Relaxed structures from a DFT study of a neutral Ge atom on Si's site in clean Si(001)-2×1, with its top layer of Sb

They can include metastable forms and reference structures, such as a clean host or a free molecule. Learned potentials proposed many of the starting structures, and made any amorphous part.

A slab (GeH32Sb16Si207), relaxed in r2SCAN+rVV10 with the first 64 atoms held:
256
Lattice="15.3748 0 0 0 15.3748 0 0 0 32.5" pbc="T T F"
H 1.133 1.922 6
H 2.711 1.922 6
H 4.977 1.922 6
H 6.554 1.922 6
H 8.82 1.922 6
H 10.398 1.922 6
H 12.664 1.922 6
H 14.242 1.922 6
H 1.133 5.766 6
H 2.711 5.766 6
H 4.977 5.766 6
H 6.554 5.766 6
H 8.82 5.766 6
H 10.398 5.766 6
H 12.664 5.766 6
H 14.242 5.766 6
H 1.133 9.609 6
H 2.711 9.609 6
H 4.977 9.609 6
H 6.554 9.609 6
H 8.82 9.609 6
H 10.398 9.609 6
H 12.664 9.609 6
H 14.242 9.609 6
H 1.133 13.453 6
H 2.711 13.453 6
H 4.977 13.453 6
H 6.554 13.453 6
H 8.82 13.453 6
H 10.398 13.453 6
H 12.664 13.453 6
H 14.242 13.453 6
Si 0 1.922 6.968
Si 3.844 1.922 6.968
Si 7.687 1.922 6.968
Si 11.531 1.922 6.968
Si 0 5.766 6.968
Si 3.844 5.766 6.968
Si 7.687 5.766 6.968
Si 11.531 5.766 6.968
Si 0 9.609 6.968
Si 3.844 9.609 6.968
Si 7.687 9.609 6.968
Si 11.531 9.609 6.968
Si 0 13.453 6.968
Si 3.844 13.453 6.968
Si 7.687 13.453 6.968
Si 11.531 13.453 6.968
Si 0 0 8.327
Si 3.844 0 8.327
Si 7.687 0 8.327
Si 11.531 0 8.327
Si 0 3.844 8.327
Si 3.844 3.844 8.327
Si 7.687 3.844 8.327
Si 11.531 3.844 8.327
Si 0 7.687 8.327
Si 3.844 7.687 8.327
Si 7.687 7.687 8.327
Si 11.531 7.687 8.327
Si 0 11.531 8.327
Si 3.844 11.531 8.327
Si 7.687 11.531 8.327
Si 11.531 11.531 8.327
Si 1.922 0 9.681
Si 5.766 0 9.687
Si 9.609 0 9.681
Si 13.453 0 9.687
Si 1.922 3.844 9.681
Si 5.766 3.844 9.687
Si 9.609 3.844 9.681
Si 13.453 3.844 9.687
Si 1.922 7.687 9.681
Si 5.766 7.687 9.687
Si 9.609 7.687 9.681
Si 13.453 7.687 9.687
Si 1.922 11.531 9.681
Si 5.766 11.531 9.687
Si 9.609 11.531 9.681
Si 13.453 11.531 9.687
Si 1.922 1.922 11.037
Si 5.766 1.922 11.048
Si 9.609 1.922 11.037
Si 13.453 1.922 11.048
Si 1.922 5.766 11.037
Si 5.766 5.766 11.048
Si 9.609 5.766 11.037
Si 13.453 5.766 11.048
Si 1.922 9.609 11.037
Si 5.766 9.609 11.048
Si 9.609 9.609 11.037
Si 13.453 9.609 11.048
Si 1.922 13.453 11.037
Si 5.766 13.453 11.048
Si 9.609 13.453 11.037
Si 13.452 13.453 11.048
Si 0.006 1.922 12.401
Si 3.838 1.922 12.401
Si 7.694 1.922 12.402
Si 11.525 1.922 12.401
Si 0.006 5.765 12.401
Si 3.838 5.766 12.401
Si 7.694 5.765 12.401
Si 11.525 5.766 12.401
Si 0.006 9.609 12.401
Si 3.838 9.609 12.401
Si 7.694 9.609 12.402
Si 11.525 9.609 12.402
Si 0.006 13.453 12.4
Si 3.838 13.453 12.401
Si 7.694 13.453 12.401
Si 11.524 13.453 12.401
Si 0.01 -0.001 13.759
Si 3.835 0 13.761
Si 7.697 0 13.76
Si 11.521 0 13.761
Si 0.01 3.844 13.76
Si 3.834 3.844 13.76
Si 7.697 3.844 13.761
Si 11.521 3.844 13.76
Si 0.01 7.687 13.76
Si 3.834 7.687 13.761
Si 7.697 7.687 13.761
Si 11.521 7.687 13.761
Si 0.01 11.532 13.76
Si 3.835 11.531 13.76
Si 7.697 11.531 13.761
Si 11.521 11.531 13.76
Si 1.922 -0.001 15.139
Si 5.766 0 15.1
Si 9.609 0 15.141
Si 13.453 -0.001 15.098
Si 1.922 3.844 15.14
Si 5.766 3.844 15.099
Si 9.609 3.844 15.14
Si 13.453 3.844 15.099
Si 1.922 7.687 15.14
Si 5.766 7.687 15.099
Si 9.609 7.687 15.141
Si 13.453 7.687 15.099
Si 1.922 11.532 15.139
Si 5.766 11.531 15.1
Si 9.609 11.531 15.141
Si 13.453 11.532 15.098
Si 13.453 1.921 16.448
Si 13.453 5.765 16.45
Si 13.453 9.61 16.448
Si 13.453 13.453 16.45
Si 1.921 1.921 16.506
Si 5.766 1.922 16.45
Si 9.609 1.922 16.508
Si 1.922 5.766 16.507
Si 5.766 5.766 16.45
Si 9.609 5.766 16.509
Si 1.921 9.61 16.506
Si 5.766 9.609 16.45
Si 9.609 9.609 16.508
Si 1.924 13.453 16.508
Si 5.767 13.453 16.451
Si 9.609 13.453 16.509
Si 3.873 1.92 17.835
Si 7.657 1.923 17.84
Si 11.563 1.921 17.836
Si 15.344 1.921 17.836
Si 3.874 5.766 17.838
Si 7.657 5.765 17.839
Si 11.562 5.766 17.838
Si 15.344 5.765 17.837
Si 3.873 9.611 17.835
Si 7.657 9.608 17.84
Si 11.563 9.61 17.836
Si 15.344 9.61 17.836
Si 3.876 13.453 17.84
Si 7.657 13.453 17.84
Si 11.562 13.453 17.838
Si 15.345 13.453 17.836
Si 3.889 0.001 19.199
Si 7.646 0.001 19.198
Si 11.575 0 19.197
Si 15.333 0 19.194
Si 3.883 3.841 19.193
Si 7.643 3.845 19.2
Si 11.574 3.842 19.195
Si 15.329 3.843 19.196
Si 3.884 7.69 19.194
Si 7.644 7.686 19.199
Si 11.575 7.689 19.196
Si 15.331 7.688 19.194
Si 3.888 11.53 19.198
Si 7.644 11.53 19.199
Si 11.574 11.531 19.196
Si 15.332 11.532 19.196
Si 1.923 0 20.467
Si 9.611 0.002 20.468
Si 1.919 3.842 20.465
Si 9.611 3.842 20.468
Si 1.92 7.689 20.465
Si 9.612 7.69 20.468
Si 1.922 11.531 20.467
Si 9.61 11.529 20.468
Si 5.769 0.002 20.645
Si 13.456 -0.001 20.639
Si 5.758 3.839 20.639
Si 13.451 3.843 20.641
Si 5.761 7.692 20.639
Si 13.454 7.688 20.641
Si 5.766 11.529 20.645
Si 13.453 11.532 20.639
Si 1.922 1.921 21.793
Si 9.611 1.922 21.798
Si 1.911 5.766 21.789
Si 9.632 5.766 21.787
Si 1.922 9.609 21.793
Si 9.611 9.609 21.798
Si 1.923 13.453 21.793
Si 9.611 13.453 21.791
Si 5.769 1.924 22.043
Si 13.455 1.92 22.033
Si 5.726 5.766 22.019
Si 13.452 5.766 22.035
Si 5.769 9.607 22.043
Si 13.455 9.611 22.033
Si 5.766 13.453 22.036
Si 13.454 13.453 22.034
Si 0.113 1.921 23.254
Si 3.731 1.921 23.256
Si 7.805 1.922 23.265
Si 11.424 1.919 23.256
Si 0.107 5.765 23.255
Si 3.712 5.766 23.256
Ge 7.784 5.765 23.267
Si 11.425 5.766 23.261
Si 0.113 9.611 23.254
Si 3.73 9.608 23.256
Si 7.805 9.61 23.265
Si 11.424 9.61 23.255
Si 0.113 13.452 23.255
Si 3.732 13.453 23.256
Si 7.802 13.452 23.253
Si 11.42 13.454 23.254
Sb 0.445 0 24.938
Sb 3.394 0 24.94
Sb 0.443 3.843 24.939
Sb 3.392 3.843 24.938
Sb 11.107 3.839 24.941
Sb 0.439 7.688 24.937
Sb 3.388 7.688 24.941
Sb 11.102 7.693 24.944
Sb 0.448 11.531 24.94
Sb 3.398 11.531 24.938
Sb 8.139 11.537 24.941
Sb 11.089 11.533 24.937
Sb 8.135 15.368 24.938
Sb 11.084 15.373 24.94
Sb 8.16 3.812 24.979
Sb 8.156 7.719 24.977

A slab (GeH32Sb16Si207), relaxed in r2SCAN+rVV10 with the first 64 atoms held:
256
Lattice="15.3748 0 0 0 15.3748 0 0 0 32.5" pbc="T T F"
H 1.133 1.922 6
H 2.711 1.922 6
H 4.977 1.922 6
H 6.554 1.922 6
H 8.82 1.922 6
H 10.398 1.922 6
H 12.664 1.922 6
H 14.242 1.922 6
H 1.133 5.766 6
H 2.711 5.766 6
H 4.977 5.766 6
H 6.554 5.766 6
H 8.82 5.766 6
H 10.398 5.766 6
H 12.664 5.766 6
H 14.242 5.766 6
H 1.133 9.609 6
H 2.711 9.609 6
H 4.977 9.609 6
H 6.554 9.609 6
H 8.82 9.609 6
H 10.398 9.609 6
H 12.664 9.609 6
H 14.242 9.609 6
H 1.133 13.453 6
H 2.711 13.453 6
H 4.977 13.453 6
H 6.554 13.453 6
H 8.82 13.453 6
H 10.398 13.453 6
H 12.664 13.453 6
H 14.242 13.453 6
Si 0 1.922 6.968
Si 3.844 1.922 6.968
Si 7.687 1.922 6.968
Si 11.531 1.922 6.968
Si 0 5.766 6.968
Si 3.844 5.766 6.968
Si 7.687 5.766 6.968
Si 11.531 5.766 6.968
Si 0 9.609 6.968
Si 3.844 9.609 6.968
Si 7.687 9.609 6.968
Si 11.531 9.609 6.968
Si 0 13.453 6.968
Si 3.844 13.453 6.968
Si 7.687 13.453 6.968
Si 11.531 13.453 6.968
Si 0 0 8.327
Si 3.844 0 8.327
Si 7.687 0 8.327
Si 11.531 0 8.327
Si 0 3.844 8.327
Si 3.844 3.844 8.327
Si 7.687 3.844 8.327
Si 11.531 3.844 8.327
Si 0 7.687 8.327
Si 3.844 7.687 8.327
Si 7.687 7.687 8.327
Si 11.531 7.687 8.327
Si 0 11.531 8.327
Si 3.844 11.531 8.327
Si 7.687 11.531 8.327
Si 11.531 11.531 8.327
Si 1.922 0 9.681
Si 5.766 0 9.687
Si 9.609 0 9.681
Si 13.453 0 9.687
Si 1.922 3.844 9.681
Si 5.766 3.844 9.687
Si 9.609 3.844 9.681
Si 13.453 3.844 9.687
Si 1.922 7.687 9.681
Si 5.766 7.687 9.687
Si 9.609 7.687 9.681
Si 13.453 7.687 9.687
Si 1.922 11.531 9.681
Si 5.766 11.531 9.687
Si 9.609 11.531 9.681
Si 13.453 11.531 9.687
Si 1.922 1.922 11.037
Si 5.766 1.922 11.048
Si 9.609 1.922 11.037
Si 13.453 1.922 11.048
Si 1.922 5.766 11.037
Si 5.766 5.766 11.048
Si 9.609 5.766 11.037
Si 13.453 5.766 11.048
Si 1.922 9.609 11.037
Si 5.765 9.609 11.048
Si 9.609 9.609 11.037
Si 13.453 9.609 11.048
Si 1.922 13.453 11.037
Si 5.766 13.453 11.048
Si 9.609 13.453 11.037
Si 13.453 13.453 11.047
Si 0.006 1.922 12.402
Si 3.837 1.922 12.401
Si 7.694 1.922 12.402
Si 11.525 1.922 12.402
Si 0.006 5.766 12.401
Si 3.837 5.766 12.401
Si 7.694 5.766 12.402
Si 11.525 5.766 12.401
Si 0.006 9.609 12.402
Si 3.837 9.609 12.401
Si 7.694 9.609 12.401
Si 11.525 9.609 12.402
Si 0.006 13.453 12.4
Si 3.838 13.453 12.401
Si 7.694 13.453 12.401
Si 11.525 13.453 12.4
Si 0.009 -0.001 13.76
Si 3.834 0 13.76
Si 7.696 0 13.76
Si 11.522 0 13.76
Si 0.01 3.844 13.761
Si 3.834 3.844 13.761
Si 7.697 3.844 13.761
Si 11.521 3.844 13.761
Si 0.009 7.687 13.761
Si 3.834 7.687 13.761
Si 7.697 7.687 13.761
Si 11.521 7.687 13.761
Si 0.009 11.531 13.76
Si 3.834 11.531 13.76
Si 7.697 11.531 13.76
Si 11.522 11.532 13.76
Si 1.921 -0.001 15.139
Si 5.765 0 15.1
Si 9.609 -0.001 15.139
Si 13.453 0 15.099
Si 1.922 3.844 15.14
Si 5.766 3.844 15.1
Si 9.609 3.844 15.14
Si 13.453 3.844 15.099
Si 1.922 7.687 15.14
Si 5.765 7.688 15.1
Si 9.609 7.687 15.14
Si 13.453 7.687 15.099
Si 1.922 11.532 15.138
Si 5.766 11.531 15.1
Si 9.61 11.532 15.139
Si 13.453 11.531 15.099
Si 13.453 13.453 16.45
Si 1.921 1.921 16.506
Si 5.766 1.922 16.451
Si 9.61 1.92 16.506
Si 13.453 1.922 16.45
Si 1.923 5.766 16.509
Si 5.766 5.766 16.451
Si 9.608 5.766 16.509
Si 13.453 5.766 16.45
Si 1.921 9.611 16.506
Si 5.765 9.609 16.451
Si 9.61 9.611 16.506
Si 13.453 9.609 16.45
Si 1.923 13.453 16.508
Si 5.766 13.453 16.451
Si 9.608 13.453 16.508
Si 3.872 1.92 17.836
Si 7.659 1.921 17.836
Si 11.561 1.922 17.837
Si 15.345 1.922 17.837
Si 3.875 5.766 17.84
Si 7.656 5.765 17.84
Si 11.561 5.766 17.838
Si 15.344 5.765 17.838
Si 3.872 9.611 17.836
Si 7.659 9.612 17.836
Si 11.561 9.609 17.837
Si 15.345 9.61 17.837
Si 3.874 13.453 17.84
Si 7.657 13.453 17.84
Si 11.561 13.453 17.837
Si 15.345 13.453 17.837
Si 3.887 0 19.199
Si 7.645 0.001 19.198
Si 11.574 0 19.197
Si 15.333 0 19.195
Si 3.884 3.841 19.195
Si 7.647 3.841 19.197
Si 11.572 3.844 19.196
Si 15.333 3.844 19.198
Si 3.884 7.691 19.196
Si 7.648 7.691 19.195
Si 11.573 7.688 19.197
Si 15.334 7.688 19.196
Si 3.886 11.531 19.198
Si 7.644 11.531 19.2
Si 11.573 11.531 19.196
Si 15.332 11.531 19.197
Si 1.921 0 20.468
Si 9.609 0.001 20.468
Si 1.922 3.844 20.471
Si 9.61 3.844 20.471
Si 1.921 7.687 20.471
Si 9.61 7.687 20.471
Si 1.922 11.53 20.469
Si 9.61 11.531 20.469
Si 13.455 -0.001 20.637
Si 5.765 3.819 20.629
Si 13.452 3.843 20.639
Si 5.767 7.713 20.628
Si 13.454 7.689 20.639
Si 5.765 11.533 20.644
Si 13.452 11.533 20.638
Si 5.767 15.373 20.644
Si 1.921 1.921 21.795
Si 9.61 1.921 21.795
Si 1.914 5.766 21.798
Si 9.618 5.766 21.798
Si 1.921 9.609 21.795
Si 9.61 9.609 21.795
Si 1.922 13.453 21.793
Si 9.609 13.453 21.793
Si 5.766 1.917 22.04
Si 13.453 1.919 22.031
Si 13.454 5.766 22.03
Si 5.766 9.614 22.04
Si 13.453 9.612 22.031
Si 5.766 13.453 22.036
Si 13.454 13.454 22.033
Ge 5.766 5.766 22.053
Si 0.108 1.921 23.254
Si 3.729 1.923 23.26
Si 7.802 1.927 23.26
Si 11.423 1.917 23.254
Si 0.102 5.764 23.257
Si 3.697 5.767 23.289
Si 7.835 5.766 23.29
Si 11.43 5.767 23.256
Si 0.108 9.612 23.254
Si 3.729 9.604 23.26
Si 7.803 9.607 23.26
Si 11.423 9.609 23.254
Si 0.112 13.452 23.255
Si 3.733 13.454 23.255
Si 7.8 13.452 23.256
Si 11.421 13.456 23.254
Sb 0.439 0 24.939
Sb 3.39 -0.001 24.942
Sb 8.128 0 24.939
Sb 11.078 -0.001 24.942
Sb 0.43 3.841 24.943
Sb 11.115 3.841 24.939
Sb 0.418 7.69 24.94
Sb 11.103 7.69 24.943
Sb 0.452 11.532 24.94
Sb 3.404 11.532 24.938
Sb 8.143 11.532 24.941
Sb 11.095 11.532 24.936
Sb 3.381 3.834 24.956
Sb 8.163 3.834 24.959
Sb 3.368 7.696 24.96
Sb 8.153 7.697 24.958

A slab (GeH32Sb16Si207), relaxed in r2SCAN+rVV10 with the first 64 atoms held:
256
Lattice="15.3748 0 0 0 15.3748 0 0 0 32.5" pbc="T T F"
H 1.133 1.922 6
H 2.711 1.922 6
H 4.977 1.922 6
H 6.554 1.922 6
H 8.82 1.922 6
H 10.398 1.922 6
H 12.664 1.922 6
H 14.242 1.922 6
H 1.133 5.766 6
H 2.711 5.766 6
H 4.977 5.766 6
H 6.554 5.766 6
H 8.82 5.766 6
H 10.398 5.766 6
H 12.664 5.766 6
H 14.242 5.766 6
H 1.133 9.609 6
H 2.711 9.609 6
H 4.977 9.609 6
H 6.554 9.609 6
H 8.82 9.609 6
H 10.398 9.609 6
H 12.664 9.609 6
H 14.242 9.609 6
H 1.133 13.453 6
H 2.711 13.453 6
H 4.977 13.453 6
H 6.554 13.453 6
H 8.82 13.453 6
H 10.398 13.453 6
H 12.664 13.453 6
H 14.242 13.453 6
Si 0 1.922 6.968
Si 3.844 1.922 6.968
Si 7.687 1.922 6.968
Si 11.531 1.922 6.968
Si 0 5.766 6.968
Si 3.844 5.766 6.968
Si 7.687 5.766 6.968
Si 11.531 5.766 6.968
Si 0 9.609 6.968
Si 3.844 9.609 6.968
Si 7.687 9.609 6.968
Si 11.531 9.609 6.968
Si 0 13.453 6.968
Si 3.844 13.453 6.968
Si 7.687 13.453 6.968
Si 11.531 13.453 6.968
Si 0 0 8.327
Si 3.844 0 8.327
Si 7.687 0 8.327
Si 11.531 0 8.327
Si 0 3.844 8.327
Si 3.844 3.844 8.327
Si 7.687 3.844 8.327
Si 11.531 3.844 8.327
Si 0 7.687 8.327
Si 3.844 7.687 8.327
Si 7.687 7.687 8.327
Si 11.531 7.687 8.327
Si 0 11.531 8.327
Si 3.844 11.531 8.327
Si 7.687 11.531 8.327
Si 11.531 11.531 8.327
Si 1.922 0 9.681
Si 5.765 0 9.687
Si 9.609 0 9.681
Si 13.453 0 9.687
Si 1.922 3.844 9.681
Si 5.766 3.844 9.687
Si 9.609 3.844 9.681
Si 13.453 3.844 9.687
Si 1.922 7.687 9.681
Si 5.766 7.687 9.687
Si 9.609 7.687 9.681
Si 13.453 7.687 9.687
Si 1.922 11.531 9.681
Si 5.766 11.531 9.687
Si 9.609 11.531 9.681
Si 13.453 11.531 9.687
Si 1.922 1.922 11.037
Si 5.765 1.922 11.048
Si 9.609 1.922 11.037
Si 13.453 1.922 11.048
Si 1.922 5.766 11.037
Si 5.766 5.766 11.048
Si 9.609 5.766 11.037
Si 13.453 5.766 11.048
Si 1.922 9.609 11.037
Si 5.765 9.609 11.048
Si 9.609 9.609 11.037
Si 13.453 9.609 11.048
Si 1.922 13.453 11.036
Si 5.765 13.453 11.048
Si 9.609 13.453 11.037
Si 13.453 13.453 11.048
Si 0.007 1.922 12.402
Si 3.837 1.922 12.402
Si 7.694 1.922 12.402
Si 11.525 1.922 12.402
Si 0.007 5.766 12.401
Si 3.837 5.766 12.401
Si 7.694 5.766 12.402
Si 11.525 5.766 12.402
Si 0.007 9.609 12.402
Si 3.837 9.609 12.402
Si 7.694 9.609 12.402
Si 11.525 9.609 12.402
Si 0.007 13.453 12.4
Si 3.836 13.453 12.4
Si 7.694 13.453 12.401
Si 11.525 13.453 12.401
Si 0.011 -0.001 13.76
Si 3.833 -0.001 13.76
Si 7.697 0 13.76
Si 11.522 0 13.76
Si 0.01 3.844 13.761
Si 3.834 3.844 13.761
Si 7.697 3.844 13.761
Si 11.521 3.844 13.761
Si 0.01 7.687 13.761
Si 3.834 7.687 13.761
Si 7.697 7.687 13.761
Si 11.522 7.687 13.761
Si 0.011 11.532 13.76
Si 3.833 11.532 13.76
Si 7.697 11.531 13.76
Si 11.521 11.531 13.76
Si 1.922 0 15.141
Si 5.765 -0.001 15.097
Si 9.61 0 15.14
Si 13.454 -0.001 15.097
Si 1.922 3.844 15.141
Si 5.765 3.844 15.099
Si 9.609 3.843 15.14
Si 13.453 3.844 15.099
Si 1.922 7.687 15.141
Si 5.766 7.687 15.099
Si 9.609 7.688 15.14
Si 13.453 7.687 15.099
Si 1.922 11.531 15.141
Si 5.764 11.532 15.097
Si 9.609 11.531 15.14
Si 13.454 11.533 15.098
Si 5.763 1.92 16.447
Si 13.455 1.92 16.447
Si 5.763 9.611 16.447
Si 13.455 9.611 16.447
Si 1.922 1.923 16.509
Si 9.609 1.921 16.508
Si 1.922 5.766 16.51
Si 5.766 5.766 16.451
Si 9.609 5.766 16.508
Si 13.453 5.766 16.451
Si 1.922 9.609 16.509
Si 9.609 9.61 16.508
Si 1.922 13.453 16.509
Si 5.765 13.453 16.45
Si 9.609 13.453 16.508
Si 13.453 13.453 16.45
Si 3.875 1.922 17.839
Si 7.654 1.919 17.834
Si 11.565 1.919 17.834
Si 15.344 1.922 17.839
Si 3.875 5.765 17.839
Si 7.658 5.766 17.839
Si 11.561 5.765 17.839
Si 15.344 5.766 17.839
Si 3.875 9.609 17.839
Si 7.654 9.612 17.834
Si 11.565 9.612 17.834
Si 15.344 9.609 17.839
Si 3.875 13.453 17.839
Si 7.657 13.453 17.838
Si 11.562 13.453 17.838
Si 15.344 13.453 17.839
Si 3.887 0 19.198
Si 7.644 0 19.197
Si 11.574 0 19.197
Si 15.331 0 19.198
Si 3.889 3.844 19.199
Si 7.641 3.839 19.192
Si 11.578 3.839 19.192
Si 15.33 3.844 19.199
Si 3.888 7.687 19.199
Si 7.64 7.692 19.192
Si 11.578 7.692 19.192
Si 15.33 7.687 19.199
Si 3.887 11.531 19.198
Si 7.644 11.531 19.197
Si 11.575 11.531 19.197
Si 15.332 11.531 19.198
Si 9.609 3.816 20.449
Si 9.609 7.715 20.449
Si 1.922 0 20.468
Si 1.922 3.843 20.468
Si 1.922 7.688 20.468
Si 1.922 11.531 20.468
Si 9.61 11.534 20.468
Si 9.609 15.372 20.468
Si 5.766 0 20.642
Si 13.453 0 20.642
Si 5.768 3.844 20.645
Si 13.451 3.844 20.645
Si 5.767 7.687 20.645
Si 13.451 7.687 20.645
Si 5.766 11.531 20.642
Si 13.453 11.531 20.642
Si 1.922 1.922 21.794
Si 9.609 1.915 21.797
Si 1.922 5.765 21.793
Ge 9.609 5.766 21.793
Si 1.922 9.609 21.794
Si 9.609 9.616 21.797
Si 1.922 13.453 21.794
Si 9.609 13.453 21.793
Si 5.766 1.922 22.038
Si 13.452 1.921 22.038
Si 5.764 5.765 22.043
Si 13.454 5.766 22.043
Si 5.766 9.61 22.038
Si 13.452 9.61 22.038
Si 5.766 13.453 22.036
Si 13.453 13.453 22.036
Si 0.113 1.922 23.256
Si 3.73 1.922 23.256
Si 7.8 1.923 23.259
Si 11.418 1.924 23.259
Si 0.116 5.766 23.255
Si 3.727 5.765 23.255
Si 7.781 5.766 23.292
Si 11.438 5.766 23.292
Si 0.114 9.609 23.256
Si 3.73 9.61 23.256
Si 7.8 9.607 23.259
Si 11.418 9.607 23.259
Si 0.113 13.453 23.256
Si 3.73 13.453 23.255
Si 7.801 13.453 23.254
Si 11.417 13.453 23.254
Sb 0.449 0 24.939
Sb 3.397 0 24.939
Sb 8.136 -0.002 24.939
Sb 11.084 -0.001 24.939
Sb 0.447 3.844 24.939
Sb 3.394 3.844 24.939
Sb 0.45 7.687 24.939
Sb 3.397 7.687 24.938
Sb 0.446 11.531 24.939
Sb 3.394 11.531 24.939
Sb 8.134 11.532 24.939
Sb 11.082 11.533 24.939
Sb 8.132 3.834 24.957
Sb 11.085 3.834 24.957
Sb 8.134 7.697 24.958
Sb 11.087 7.697 24.958
